Relaxed structures: amorphous SiO2/HfO2 with an oxide layer of 50% B and 50% Ga

Each slab has the added oxide between SiO2 below and HfO2 above. Learned potentials melted, quenched and relaxed it. DFT then relaxed only its middle, for up to 12 steps.

A slab (B4Ga4Hf24O108Si24), relaxed in r2SCAN:
164
Lattice="10.5 0 0 0 10.5 0 0 0 29" pbc="T T F"
O 8.34 2.939 5.411
O 9.342 5.638 5.65
O 2.795 9.296 5.841
O 4.373 0.968 5.999
O 0.444 3.66 6.009
O 0.24 7.899 5.974
Si 9.357 4.074 6.097
O 2.63 5.498 6.115
O 7.881 7.636 6.371
O 5.598 9.187 6.421
O 5.832 3.13 6.539
Si 9.432 7.019 6.518
Si 4.148 9.952 6.546
O 2.979 3.093 6.616
Si 1.805 4.212 6.741
O 5.072 6.774 6.708
Si 1.552 8.604 6.714
Si 4.413 2.364 6.847
Si 7.42 2.819 6.819
Si 6.339 7.835 6.985
Si 3.541 6.37 7.163
O 8.438 3.956 7.495
O 2.469 7.542 7.578
O 0.802 9.751 7.577
O 7.462 1.465 7.752
O 9.897 6.681 8.058
O 3.784 10.035 8.139
O 1.189 4.68 8.197
O 4.423 2.023 8.435
O 3.766 5.393 8.438
O 6.7 7.83 8.563
Si 0.62 0.262 8.817
O 9.77 1.144 8.803
O 1.883 1.278 8.817
Si 3.447 0.871 9
Si 0.252 5.694 9.058
Si 8.202 1.289 9.207
Si 4.565 5.458 9.83
O 6.22 5.595 9.762
Si 6.056 7.231 9.908
O 7.717 10.454 10.031
O 7.888 2.565 10.121
O 9.612 5.19 10.1
O 1.321 6.451 10.077
O 4.441 7.101 10.148
O 0.777 9.989 10.207
O 3.705 0.371 10.515
O 4.172 4.221 10.778
O 6.676 8.197 11.023
O 9.309 8.612 11.04
Si 7.841 9.273 11.118
Si 0.2 9.279 11.49
Si 7.814 2.909 11.714
Si 9.381 5.303 11.712
Si 1.464 6.652 11.693
O 6.437 3.673 12.047
O 1.254 8.228 12.045
Si 3.669 0.626 12.119
Si 4.831 3.515 12.121
O 4.52 1.973 12.241
O 9.072 3.805 12.179
O 8.126 6.213 12.21
O 2.864 6.249 12.341
O 0.251 5.831 12.384
O 2.094 0.887 12.544
O 7.952 1.563 12.512
O 5.494 6.12 12.61
O 7.78 9.643 12.733
O 10.488 10.356 12.774
O 4.259 10.011 13.098
Si 4.06 5.802 13.328
Si 6.943 6.349 13.324
B 1.312 0.152 13.356
O 4.106 4.191 13.403
Ga 8.796 0.596 13.693
B 6.896 9.167 13.721
O 6.686 7.877 13.842
O 1.635 10.119 14.524
O 6.497 10.08 14.631
O 7.255 5.607 14.704
O 4.025 6.465 14.78
O 2.166 7.855 14.905
Ga 4.585 10.29 14.917
B 1.27 8.88 15.13
B 3.469 7.667 15.174
O 8.873 0.645 15.416
O 4.461 1.279 15.829
O 4.272 8.617 15.76
O 0.166 8.683 15.792
Ga 7.356 6.641 16.209
Ga 7.615 10.023 16.267
O 8.164 8.264 16.383
O 5.902 6.663 17.425
O 6.111 10.062 17.425
O 8.359 5.949 17.571
O 0.665 3.168 17.718
O 3.414 3.292 17.726
O 5.888 3.298 17.672
Hf 10.08 8.573 17.746
O 0.69 10.353 17.734
Hf 4.643 1.568 17.791
O 8.678 3.114 17.836
O 0.418 6.626 17.782
O 3.398 6.694 17.779
O 8.687 10.332 17.837
O 3.543 10.178 17.884
Hf 4.625 8.437 18.003
Hf 4.669 4.933 18.107
Hf 10.005 1.494 18.193
Hf 9.98 4.816 18.177
Hf 7.247 3.159 19.222
O 6.16 1.363 19.281
Hf 2.085 3.184 19.27
Hf 1.965 6.716 19.253
Hf 7.338 6.656 19.251
O 0.939 8.492 19.347
Hf 2.084 10.238 19.271
Hf 7.266 10.151 19.286
O 6.123 8.385 19.402
O 6.136 5 19.505
O 8.694 8.307 19.514
O 0.902 1.482 19.634
O 0.941 4.917 19.585
O 3.438 1.506 19.653
O 3.456 4.929 19.725
O 3.431 8.404 19.717
O 8.668 1.414 19.767
O 8.707 4.934 19.774
O 2.288 3.177 21.385
O 7.54 3.176 21.375
O 2.289 6.676 21.386
O 7.54 6.676 21.375
O 2.288 10.178 21.386
O 7.539 10.178 21.376
O 4.814 3.172 21.581
O 10.067 3.174 21.576
O 4.814 6.671 21.579
O 10.067 6.674 21.574
O 4.814 10.172 21.581
O 10.066 10.172 21.577
Hf 3.701 1.423 21.872
Hf 8.953 1.423 21.86
Hf 3.701 4.922 21.872
Hf 8.953 4.923 21.86
Hf 3.702 8.422 21.871
Hf 8.954 8.422 21.86
Hf 1.036 3.172 22.968
Hf 6.29 3.171 22.962
Hf 1.036 6.672 22.968
Hf 6.29 6.671 22.961
Hf 1.036 10.171 22.968
Hf 6.29 10.171 22.962
O 2.33 1.426 23.345
O 7.583 1.425 23.332
O 2.33 4.922 23.344
O 7.583 4.924 23.331
O 2.331 8.425 23.342
O 7.582 8.424 23.33
O 5.143 1.421 23.393
O 10.389 1.422 23.388
O 5.143 4.922 23.393
O 10.389 4.923 23.39
O 5.143 8.421 23.393
O 10.389 8.421 23.39

A slab (B4Ga4Hf24O108Si24), relaxed in r2SCAN:
164
Lattice="10.5 0 0 0 10.5 0 0 0 28" pbc="T T F"
O 6.88 1.986 5.094
O 9.453 3.037 5.084
O 0.9 5.006 5.187
O 8.8 5.603 5.308
O 7.811 8.13 5.329
O 8.746 0.333 5.467
O 3.539 5.602 5.485
O 6.226 5.941 5.587
O 4.389 0.881 5.747
Si 8.409 1.913 5.67
Si 9.922 4.499 5.704
O 1.839 7.519 5.698
O 4.967 3.49 5.793
Si 7.684 6.596 5.931
Si 5.539 1.998 6.017
Si 2.026 5.938 5.951
O 10.185 8.838 6.016
O 2.057 10.131 5.998
Si 4.941 5.082 6.104
Si 8.664 9.329 6.077
Si 1.22 8.806 6.441
Si 3.386 0.126 6.788
O 8.416 2.32 7.241
O 10.035 4.465 7.333
O 7.998 6.759 7.545
O 3.985 9.291 7.474
O 5.978 1.661 7.563
O 1.813 5.718 7.552
O 8.048 9.364 7.598
O 4.933 5.23 7.707
O 3.024 1.074 8.031
O 1.68 3.224 8.13
O 1.264 8.725 8.062
Si 0.859 4.606 8.247
O 5.887 7.891 8.256
Si 7.259 2.281 8.356
Si 7.469 8.053 8.397
Si 4.512 8.521 8.775
Si 2.872 2.408 8.911
O 6.787 3.736 8.911
Si 5.329 4.454 9.071
O 4.162 3.347 9.186
O 3.173 7.784 9.437
O 7.664 1.306 9.572
Si 1.683 8.52 9.583
O 0.476 4.782 9.805
O 8.119 8.023 9.863
O 5.014 9.616 9.869
O 9.925 2.325 10.349
O 0.34 7.876 10.296
O 2.629 1.841 10.399
O 5.46 5.448 10.37
O 1.85 9.885 10.418
Si 8.812 1.165 10.702
O 9.428 10.147 10.693
Si 9.405 8.516 10.756
Si 10.387 3.784 10.947
Si 2.496 0.541 11.334
Si 4.971 9.357 11.463
O 9.129 4.51 11.643
O 4.767 7.734 11.615
Si 5.221 6.198 11.802
O 1.057 3.411 12.024
O 3.807 10.347 12.007
O 8.208 1.468 12.161
O 9.001 7.913 12.235
O 6.351 9.65 12.217
O 1.602 1.097 12.574
O 4.091 5.413 12.616
O 6.759 6.414 12.628
B 0.954 2.275 12.826
Ga 7.339 8.329 12.908
Ga 8.406 5.461 12.961
O 1.444 7.046 13.434
Ga 8.87 2.254 13.592
Ga 2.734 5.791 13.737
O 0.102 2.312 13.892
O 7.98 4.027 14.091
B 0.267 7.12 14.055
O 9.95 5.847 14.188
O 4.994 0.998 14.418
O 5.553 3.281 14.473
O 4.507 8.221 14.47
O 7.335 8.953 14.644
O 10.234 8.162 14.719
B 4.666 2.253 14.83
O 1.719 4.561 14.773
O 7.839 1.796 15.083
Si 6.999 3.245 15.134
O 3.756 6.128 15.319
Hf 5.423 9.816 15.294
Si 0.221 4.898 15.412
B 4.483 7.303 15.471
O 3.661 2.585 15.658
Hf 8.815 8.542 15.991
O 9.86 3.864 16.27
O 7.94 6.815 16.418
O 0.808 6.014 16.496
O 5.195 7.592 16.611
O 1.432 0.106 16.757
O 6.899 3.285 16.767
Hf 2.762 5.017 16.832
O 4.164 10.378 16.758
O 6.704 10.336 16.884
O 9.29 10.32 16.87
Hf 8.083 1.371 17.169
Hf 2.77 1.46 17.152
O 1.758 3.281 17.161
O 2.851 6.842 17.79
O 4.427 4.792 17.918
O 9.656 8.05 17.939
Hf 8.109 6.672 18.332
Hf 0.35 10.389 18.331
O 4.404 1.798 18.44
O 9.601 1.851 18.358
Hf 0.145 3.606 18.35
Hf 0.834 6.898 18.418
Hf 5.696 3.421 18.487
Hf 4.717 7.138 18.547
Hf 5.355 10.417 18.45
O 9.655 5.386 18.626
O 1.624 1.445 18.937
O 6.902 1.58 18.864
O 1.656 5.016 18.938
O 6.828 5.156 18.946
O 6.852 8.271 18.884
O 1.418 8.742 18.981
O 4.222 8.887 18.998
O 0.376 3.356 20.562
O 5.627 3.361 20.57
O 0.375 6.859 20.562
O 5.627 6.861 20.569
O 0.377 10.361 20.566
O 5.628 10.363 20.57
O 2.907 3.362 20.757
O 8.156 3.363 20.764
O 2.906 6.861 20.762
O 8.156 6.864 20.769
O 2.908 10.36 20.761
O 8.157 10.365 20.764
Hf 1.792 1.61 21.043
Hf 1.794 5.109 21.044
Hf 1.794 8.611 21.046
Hf 7.041 1.614 21.053
Hf 7.044 5.113 21.054
Hf 7.045 8.615 21.052
Hf 4.378 3.36 22.153
Hf 9.632 3.361 22.151
Hf 4.38 6.86 22.154
Hf 9.634 6.861 22.154
Hf 4.38 10.36 22.153
Hf 9.631 10.363 22.153
O 0.43 1.611 22.522
O 5.677 1.611 22.53
O 0.43 5.109 22.519
O 5.678 5.112 22.528
O 0.43 8.606 22.521
O 5.678 8.61 22.525
O 3.235 1.613 22.569
O 8.486 1.614 22.578
O 3.235 5.11 22.574
O 8.488 5.112 22.58
O 3.235 8.611 22.575
O 8.488 8.617 22.579

A slab (B4Ga4Hf24O108Si24), relaxed in r2SCAN:
164
Lattice="10.5 0 0 0 10.5 0 0 0 29" pbc="T T F"
O 8.882 0.385 5.171
O 0.942 1.291 5.265
O 3.593 0.827 5.398
O 0.524 9.231 5.394
O 6.196 0.616 5.484
O 0.556 6.672 5.626
Si 10.387 0.167 5.751
O 2.601 3.229 5.907
Si 7.65 1.052 6.017
Si 2.325 1.642 6.007
O 7.774 2.646 5.964
O 9.667 4.363 6.122
O 2.803 8.039 6.13
Si 1.197 8.036 6.247
O 5.389 7.23 6.313
Si 4.857 0.524 6.382
O 7.023 5.058 6.387
Si 8.195 3.984 6.743
O 4.294 5.002 6.718
Si 0.125 5.529 6.692
Si 5.708 5.776 6.975
Si 4.173 8.086 6.991
Si 2.924 4.26 7.122
O 4.696 9.592 7.083
O 10.269 0.291 7.362
O 1.544 5.079 7.352
O 7.701 0.554 7.569
O 2.305 1.253 7.611
O 4.858 1.587 7.64
O 9.619 6.216 7.786
O 0.794 8.129 7.844
O 8.339 3.732 8.34
O 8.791 8.791 8.266
Si 8.999 10.402 8.272
Si 3.509 1.893 8.517
O 3.242 3.494 8.527
O 3.883 7.493 8.485
Si 9.894 7.629 8.522
O 5.988 5.991 8.563
Si 4.951 6.799 9.508
O 9.274 0.374 9.806
Si 8.48 3.965 9.915
O 3.679 1.36 9.994
O 9.93 7.452 10.136
O 8.194 5.527 10.222
O 10.056 3.707 10.307
O 5.867 7.869 10.316
O 4.085 5.877 10.5
O 1.865 4.982 10.687
O 7.432 3.127 10.802
Si 9.058 6.513 11.146
B 3.002 5.495 11.232
O 7.622 9.632 11.325
Si 0.512 4.416 11.413
Si 9.034 10.475 11.377
Si 3.417 1.281 11.556
Si 6.777 8.297 11.581
O 1.901 0.81 11.793
O 10.126 5.67 12.037
O 7.928 7.254 12.047
O 10.375 9.675 11.966
O 4.451 0.18 12.179
O 2.614 8.866 12.312
O 8.765 1.181 12.391
O 3.841 2.611 12.365
Ga 7.6 2.568 12.49
O 0.856 3.399 12.608
O 3.048 5.631 12.601
Si 1.352 9.985 12.573
O 5.586 8.489 12.739
Si 4.122 9.256 12.841
O 5.519 6.137 13.612
O 6.131 2.557 13.706
Si 4.071 5.544 13.821
Si 4.503 2.543 13.864
O 8.576 3.446 13.892
Ga 10.414 3.527 14.108
O 1.365 10.262 14.168
O 3.946 4.014 14.486
O 4.064 9.159 14.483
O 3.83 1.477 14.862
Hf 5.584 7.63 15.027
O 7.414 8.324 15.03
O 0.789 4.851 15.062
O 3.531 6.351 15.157
Ga 2.837 10.454 15.204
O 7.153 0.668 15.341
O 9.507 7.248 15.547
O 10.17 2.303 15.589
Hf 7.841 2.462 15.551
B 8.453 7.998 15.864
Hf 2.602 4.815 16.186
O 6.196 6.147 16.193
O 6.337 3.651 16.281
Ga 10.212 5.778 16.281
B 0.487 2.282 16.681
B 6.354 4.987 16.795
O 8.855 4.686 16.896
O 5.346 9.01 16.899
O 1.47 3.213 16.982
O 2.553 10.139 17.002
O 8.34 8.605 17.138
Hf 7.02 10.275 17.096
O 1.481 6.198 17.171
O 8.104 1.593 17.422
O 3.867 3.974 17.488
O 0.389 1.411 17.732
O 5.386 1.028 17.796
Hf 5.416 3.012 18.193
O 6.374 4.894 18.179
Hf 4.121 9.926 18.168
O 9.893 6.399 18.799
Hf 8.39 4.95 18.872
O 9.588 10.209 18.882
Hf 1.433 2.924 19.139
Hf 1.421 6.752 19.109
O 2.963 8.395 19.098
O 2.875 1.213 19.152
Hf 9.036 1.647 19.195
O 9.97 3.519 19.151
Hf 8.843 8.305 19.15
Hf 1.107 10.293 19.177
O 7.095 9.847 19.259
O 7.263 2.968 19.421
O 2.204 4.841 19.468
O 7.452 6.737 19.507
O 0.42 8.425 19.674
O 0.462 1.395 20.18
O 4.751 3.107 20.242
O 4.694 10.062 20.368
O 4.692 6.556 20.529
O 8.149 1.257 21.024
O 8.145 4.784 21.014
Hf 3.703 1.293 21.105
O 2.385 3.01 21.129
Hf 3.659 4.868 21.056
O 2.272 6.673 21.108
Hf 3.753 8.301 21.117
O 8.19 8.469 21.072
O 2.283 10.07 21.103
Hf 6.654 3.075 21.374
Hf 6.653 6.579 21.374
Hf 6.653 10.076 21.377
O 5.763 1.326 21.999
O 10.239 3.067 22.03
O 5.765 4.827 21.992
O 10.238 6.572 22.033
O 5.763 8.326 22.001
O 10.237 10.07 22.042
Hf 9.175 1.324 22.747
Hf 9.177 4.825 22.734
Hf 9.175 8.325 22.742
O 2.816 1.323 22.92
O 2.818 4.826 22.919
O 2.82 8.325 22.93
Hf 1.489 3.072 22.967
Hf 1.49 6.573 22.969
Hf 1.49 10.07 22.972
O 7.961 3.074 23.093
O 7.959 6.569 23.089
O 7.959 10.07 23.1
O 0.45 1.325 23.816
O 0.45 4.82 23.806
O 0.449 8.319 23.814

A slab (B4Ga4Hf24O108Si24), relaxed in r2SCAN:
164
Lattice="10.5 0 0 0 10.5 0 0 0 29" pbc="T T F"
O 8.595 2.858 5.422
O 0.786 3.398 5.598
O 10.207 0.818 5.686
O 5.875 2.416 5.744
O 2.65 5.409 5.761
O 3.262 2.797 5.897
Si 10.053 2.413 6.024
O 3.583 8.041 5.97
O 1.741 9.798 5.963
O 4.184 0.282 6.183
Si 7.246 3.088 6.323
Si 2.167 3.931 6.302
Si 4.482 1.883 6.428
O 9.866 8.601 6.381
O 5.073 6.066 6.535
Si 0.245 10.005 6.497
O 7.181 4.684 6.606
Si 3.532 6.531 6.574
O 7.477 7.368 6.572
Si 3.209 9.513 6.558
Si 6.567 6.095 7.109
Si 8.673 8.107 7.405
O 10.048 2.59 7.635
O 7.49 2.323 7.732
O 2.063 4.099 7.936
O 4.572 2.184 8.017
O 2.935 6.519 8.095
O 0.291 10.341 8.087
O 3.147 9.309 8.16
O 8.343 9.506 8.199
Si 8.811 2.454 8.655
O 6.499 6.269 8.73
O 8.938 7.068 8.674
Si 2.335 5.307 9.007
Si 9.527 10.202 9.097
O 8.82 3.78 9.54
O 9.064 1.162 9.575
Si 4.477 1.846 9.63
O 0.936 5.56 9.747
Si 7.669 6.811 9.729
Si 3.356 9.397 9.755
O 4.066 0.325 9.958
O 3.524 5.132 10.087
O 5.962 2.095 10.232
O 9.903 9.242 10.339
O 3.393 2.684 10.547
O 7.369 8.188 10.545
O 4.326 8.276 10.455
O 1.946 9.261 10.541
O 7.771 5.678 10.877
Si 8.545 4.264 11.049
Si 3.292 4.109 11.322
Si 0.624 8.758 11.308
O 7.52 0.297 11.42
Si 0.7 5.567 11.357
Si 6.781 1.752 11.594
O 0.624 7.163 11.684
O 7.83 3.018 11.798
O 9.905 4.715 11.794
Si 7.376 9.236 11.793
O 1.902 4.657 11.997
Si 4.712 8.106 12.027
O 5.198 6.614 12.44
O 4.346 4.192 12.521
O 5.926 9.066 12.483
O 0.336 9.543 12.709
O 5.856 1.713 12.893
O 3.411 8.527 12.88
O 8.503 8.859 12.935
Si 5.1 5.328 13.397
B 9.715 9.446 13.481
O 6.379 4.574 13.996
Ga 6.425 2.746 14.26
O 2.949 0.183 14.371
Si 3.203 9.098 14.381
O 9.518 6.697 14.679
O 4.236 5.732 14.784
O 9.62 9.697 14.789
O 7.887 2.154 15.061
O 2.596 3.399 15.089
O 2.01 8.218 15.065
B 1.497 4.172 15.235
O 1.584 5.547 15.32
Hf 8.313 8.147 15.317
O 4.446 8.656 15.356
O 0.23 3.703 15.511
O 4.982 2.594 15.558
Hf 3.217 1.533 15.71
O 6.947 6.685 15.784
O 6.991 9.7 15.807
Ga 4.466 4.289 15.997
Hf 3.047 6.918 16.071
Ga 7.842 0.85 16.231
Hf 10.206 5.872 16.238
B 7.144 5.563 16.476
O 8.382 5.045 16.904
O 6.021 4.863 16.982
O 1.772 1.608 17.101
Ga 0.238 2.626 17.096
O 9.093 7.713 17.117
Hf 5.465 9.483 17.202
O 4.047 0.521 17.275
O 9.323 1.459 17.347
O 3.378 4.902 17.364
O 1.091 6.921 17.526
O 3.923 7.901 17.6
O 6.838 0.625 17.871
O 0.222 4.337 17.968
O 6.565 8.433 18.424
B 0.787 6.526 18.807
Hf 2.849 0.872 18.985
O 7.308 3.226 19.017
Hf 8.917 4.452 19.019
Hf 5.863 4.708 19.027
Hf 8.312 7.958 18.992
Hf 8.318 1.193 19.121
O 1.757 9.747 19.069
Hf 2.748 4.374 19.246
O 7.459 5.955 19.291
Hf 2.976 8.225 19.27
O 1.971 2.627 19.444
O 10.011 6.432 19.396
O 4.515 3.208 19.502
O 9.084 9.798 19.496
O 1.863 6.323 19.621
O 4.308 9.775 19.581
O 9.68 2.679 19.688
O 4.504 6.069 19.669
O 8.513 1.036 21.248
O 8.508 4.536 21.249
O 3.263 1.03 21.254
O 3.259 4.534 21.252
O 3.261 8.034 21.255
O 8.511 8.028 21.251
O 0.538 1.029 21.45
O 5.79 1.03 21.441
O 5.786 4.53 21.442
O 5.788 8.031 21.442
O 0.536 4.531 21.454
O 0.538 8.024 21.453
Hf 4.672 2.78 21.733
Hf 9.924 2.78 21.735
Hf 4.672 6.28 21.731
Hf 9.922 6.277 21.741
Hf 4.672 9.781 21.736
Hf 9.925 9.778 21.735
Hf 2.009 1.028 22.839
Hf 7.259 1.03 22.831
Hf 2.01 4.528 22.84
Hf 7.256 4.53 22.833
Hf 2.01 8.027 22.841
Hf 7.257 8.029 22.834
O 3.303 2.779 23.205
O 8.551 2.782 23.204
O 3.306 6.28 23.208
O 8.551 6.279 23.213
O 3.303 9.782 23.211
O 8.551 9.783 23.202
O 0.861 2.779 23.266
O 6.109 2.78 23.259
O 0.863 6.277 23.272
O 6.11 6.281 23.257
O 0.861 9.776 23.264
O 6.111 9.781 23.259

A slab (B4Ga4Hf24O108Si24), relaxed in r2SCAN:
164
Lattice="10.5 0 0 0 10.5 0 0 0 29" pbc="T T F"
O 8.186 3.61 5.436
O 2.804 2.815 5.455
O 5.684 2.677 5.602
O 4.209 0.537 5.666
O 9.304 6.249 5.692
O 7.726 0.898 5.82
O 0.268 4.088 5.776
O 0.856 7.983 5.877
Si 4.201 2.12 6.028
Si 7.235 2.443 6.111
Si 9.264 4.665 6.109
O 8.827 8.846 6.119
O 6.186 9.282 6.098
O 3.549 8.567 6.186
Si 1.425 3.113 6.346
Si 9.853 7.605 6.429
Si 4.667 9.713 6.486
Si 7.643 9.903 6.511
O 0.707 1.694 6.74
Si 2.077 8.446 6.861
O 1.689 9.894 7.465
O 4.124 2.274 7.634
O 7.365 2.613 7.733
O 1.978 3.761 7.732
O 8.797 4.752 7.664
Si 0.971 0.713 8.023
O 2.145 7.383 8.094
O 10.065 7.369 8.055
O 4.688 10.034 8.075
O 7.71 10.076 8.122
Si 2.926 2.761 8.601
Si 7.881 3.848 8.65
O 10.11 0.345 8.786
O 1.993 1.491 9.03
Si 0.854 7.152 9.058
O 6.572 4.572 9.263
Si 8.705 10.285 9.377
Si 4.784 10.094 9.66
O 3.547 3.595 9.79
O 0.973 5.735 9.844
O 8.848 3.475 9.896
O 8.613 8.837 10.129
O 4.864 1.129 10.215
O 6.77 6.901 10.305
O 0.741 8.257 10.253
O 6.087 9.383 10.264
O 3.526 9.372 10.38
O 8.22 0.823 10.52
Si 6.423 5.384 10.664
Si 7.198 8.36 10.784
Si 3.79 4.084 11.291
O 4.928 5.234 11.256
Si 1.067 5.396 11.441
Si 8.85 3.901 11.47
O 7.535 4.825 11.709
Si 4.918 1.412 11.822
O 2.358 4.532 11.855
O 10.214 4.645 11.867
Si 0.781 8.237 11.883
Si 3.421 9.362 12.011
Si 7.999 1.194 12.087
O 4.306 2.855 12.196
O 1.241 6.741 12.315
O 6.423 1.374 12.364
O 8.764 2.58 12.381
O 7.322 8.407 12.397
O 1.846 9.33 12.392
O 4.012 0.29 12.55
O 4.209 8.117 12.63
O 9.911 8.476 12.646
O 8.579 0.122 13.132
Si 8.543 9.01 13.299
Ga 4.455 7.877 14.394
O 4.017 5.838 14.605
O 8.38 8.57 14.822
O 4.934 9.585 14.998
O 8.467 5.432 15.083
O 2.81 0.306 15.188
B 4.29 0.204 15.257
O 5.92 6.875 15.279
B 5.14 5.694 15.391
O 2.831 7.824 15.431
O 2.006 3.873 15.511
Ga 7.758 7.062 15.546
Hf 2.283 5.833 15.849
O 4.745 1.305 15.939
Hf 2.75 2.2 16.174
O 5.31 4.7 16.258
O 0.447 6.528 16.323
Ga 2.571 9.343 16.327
Hf 9.352 5.042 16.731
O 8.517 6.968 17.371
O 1.417 1.609 17.501
O 1.283 9.256 17.604
O 2.954 5.688 17.676
O 3.751 9.839 17.712
O 3.744 2.71 17.841
O 6.594 9.744 17.763
O 6.345 2.53 17.895
O 9.854 3.33 17.881
O 7.714 4.682 17.86
O 9.432 9.618 18.019
Hf 5.385 0.716 18.079
Hf 10.378 7.753 18.073
Hf 5.273 4.246 18.214
Ga 0.108 0.536 18.409
O 0.116 5.565 18.568
O 5.64 6.294 18.581
B 10.343 4.143 18.971
Hf 7.829 2.708 19.32
B 5.425 7.421 19.313
Hf 7.824 9.675 19.31
Hf 2.539 2.254 19.43
Hf 7.682 6.052 19.379
Hf 2.661 9.377 19.357
O 1.157 3.786 19.536
Hf 2.136 5.653 19.475
O 1.518 7.621 19.457
O 1.453 0.488 19.731
O 6.747 0.874 19.683
O 9.254 1.015 19.67
O 4.019 0.757 19.79
O 3.759 4.255 19.818
O 9.177 7.663 19.796
O 4.195 7.845 19.766
O 6.619 7.933 19.761
O 6.564 4.244 19.915
O 9.257 4.238 19.941
O 2.816 2.495 21.497
O 8.067 2.503 21.5
O 2.821 6.001 21.496
O 8.069 6 21.502
O 2.819 9.507 21.5
O 8.07 9.5 21.501
O 0.094 2.501 21.697
O 5.345 2.498 21.694
O 0.097 5.999 21.69
O 5.347 6.001 21.698
O 0.096 9.5 21.698
O 5.349 9.501 21.691
Hf 4.23 0.749 21.984
Hf 9.482 0.75 21.985
Hf 4.234 4.249 21.98
Hf 9.481 4.25 21.985
Hf 9.483 7.749 21.985
Hf 4.235 7.751 21.982
Hf 1.568 2.499 23.084
Hf 6.815 2.499 23.084
Hf 1.569 5.998 23.079
Hf 6.819 5.999 23.087
Hf 1.569 9.5 23.086
Hf 6.818 9.5 23.084
O 5.669 0.749 23.511
O 0.42 0.75 23.512
O 2.861 0.751 23.46
O 8.11 0.752 23.455
O 2.863 4.249 23.45
O 5.67 4.249 23.509
O 0.422 4.252 23.51
O 8.112 4.251 23.46
O 0.422 7.747 23.511
O 8.113 7.75 23.458
O 2.863 7.752 23.452
O 5.671 7.753 23.512

A slab (B4Ga4Hf24O108Si24), relaxed in r2SCAN:
164
Lattice="10.5 0 0 0 10.5 0 0 0 29" pbc="T T F"
O 7.322 1.73 5.464
O 6.641 9.567 5.543
O 9.236 10.458 5.572
O 7.495 7.1 5.73
O 0.609 8.67 5.688
O 7.77 4.581 5.781
O 1.306 0.767 5.932
Si 7.697 0.242 6.016
O 10.034 6.24 5.995
O 4.83 7.526 6.131
O 2.22 6.694 6.189
Si 0.179 10.134 6.227
Si 6.352 8.117 6.276
O 3.028 2.708 6.402
Si 7.357 3.101 6.37
Si 8.454 5.959 6.372
O 4.219 4.967 6.492
Si 0.727 7.261 6.489
Si 3.73 6.478 6.756
O 5.844 3.1 6.987
Si 1.938 1.7 7.104
Si 4.263 3.494 7.158
O 8.655 2.882 7.299
O 7.672 0.173 7.65
O 0.671 2.4 7.905
O 6.643 8.289 7.858
O 0.143 10.117 7.857
O 8.443 6.073 8.005
O 0.541 7.594 8.09
O 2.887 0.908 8.191
O 3.634 6.554 8.353
Si 9.725 2.888 8.486
Si 7.491 9.409 8.659
O 3.903 3.24 8.751
Si 0.024 8.908 8.938
O 10.012 4.357 9.121
O 8.892 8.735 9.093
Si 3.583 1.775 9.4
Si 9.02 5.559 9.446
O 9.4 1.808 9.61
O 4.949 1.059 9.749
Si 3.528 6.237 9.871
O 6.639 9.719 10.009
O 0.582 9.534 10.293
O 7.849 5 10.413
O 10.063 6.38 10.433
O 4.819 5.857 10.641
O 2.149 6.378 10.559
O 2.761 2.126 10.728
Ga 10.1 0.566 10.757
Si 5.63 0.136 10.887
O 1.099 4.103 11.133
Si 0.803 5.687 11.238
O 4.422 9.801 11.614
O 8.654 0.243 11.737
Si 1.704 2.744 11.784
Si 7.826 4.357 11.929
O 6.268 1.099 12.007
O 0.636 1.532 11.994
O 8.306 2.85 12.097
Si 5.221 5.554 12.247
O 6.25 4.346 12.298
Si 7.803 1.33 12.523
O 0.707 6.026 12.805
O 5.832 6.914 12.809
O 8.674 5.36 12.88
O 2.986 8.09 12.941
O 3.879 5.179 13.031
Si 3.737 9.511 13.069
O 2.167 2.919 13.296
O 7.687 8.918 13.469
O 10.413 9.902 13.581
O 2.749 0.162 13.728
Ga 0.967 0.856 13.783
Si 9.851 6.056 13.754
Ga 3.189 6.661 13.984
O 7.893 1.206 14.13
Si 9.166 9.084 14.098
O 9.71 7.572 14.16
O 4.926 9.575 14.231
Hf 6.344 7.864 14.42
Ga 3.152 3.659 14.64
O 4.425 2.429 14.976
O 2.427 5.394 15.02
O 0.095 1.782 15.076
O 10.02 5.322 15.171
O 4.462 7.2 15.272
Hf 4.053 0.618 15.529
O 7.379 6.629 15.56
O 8.757 9.583 15.652
Hf 8.887 1.323 15.834
O 7.946 3.257 16.105
O 2.361 1.045 16.446
O 2.117 3.398 16.376
O 2.919 8.624 16.363
Hf 1.093 5.162 16.514
B 3.993 7.75 16.472
Hf 8.24 5.33 16.839
B 6.946 2.678 16.908
B 1.921 2.188 17.032
O 4.96 0.067 17.164
O 0.718 8.373 17.157
O 7.241 1.385 17.321
O 5.883 3.429 17.262
O 10.096 4.149 17.33
B 1.959 8.908 17.354
O 9.852 0.29 17.583
O 4.608 7.428 17.593
Hf 9.079 8.895 17.555
O 9.45 6.846 17.676
O 1.821 6.079 18.075
O 1.334 2.179 18.278
O 6.998 5.897 18.265
O 7.269 8.982 18.419
O 2.179 9.561 18.528
Hf 5.917 0.179 18.837
O 8.069 3.7 18.916
Hf 0.671 0.349 19.107
Hf 0.546 7.13 19.109
Hf 5.822 7.298 19.117
Hf 10.002 3.604 19.195
Hf 6.096 3.909 19.192
O 10.101 8.988 19.536
O 5.299 2.001 19.587
O 4.938 5.509 19.715
O 4.985 9.097 19.705
O 9.883 1.745 19.824
O 10.127 5.52 19.779
O 0.876 0.228 21.34
O 6.125 0.229 21.33
O 0.875 3.726 21.337
O 6.123 3.731 21.33
O 0.877 7.232 21.336
O 6.125 7.228 21.328
O 3.598 0.232 21.523
O 8.851 0.229 21.53
O 3.594 3.729 21.522
O 8.849 3.731 21.53
O 3.599 7.23 21.53
O 8.847 7.232 21.525
Hf 4.714 1.981 21.809
Hf 9.966 1.98 21.822
Hf 4.712 5.479 21.812
Hf 9.962 5.483 21.815
Hf 4.714 8.981 21.81
Hf 9.966 8.98 21.821
Hf 2.132 0.229 22.921
Hf 7.378 0.228 22.916
Hf 2.128 3.728 22.92
Hf 7.375 3.729 22.916
Hf 2.128 7.229 22.92
Hf 7.375 7.229 22.915
O 0.833 1.981 23.298
O 3.277 1.98 23.339
O 6.082 1.982 23.283
O 8.523 1.979 23.343
O 0.83 5.484 23.288
O 3.272 5.476 23.34
O 6.078 5.48 23.287
O 8.52 5.482 23.339
O 0.836 8.979 23.296
O 3.278 8.983 23.339
O 6.082 8.981 23.284
O 8.524 8.977 23.343
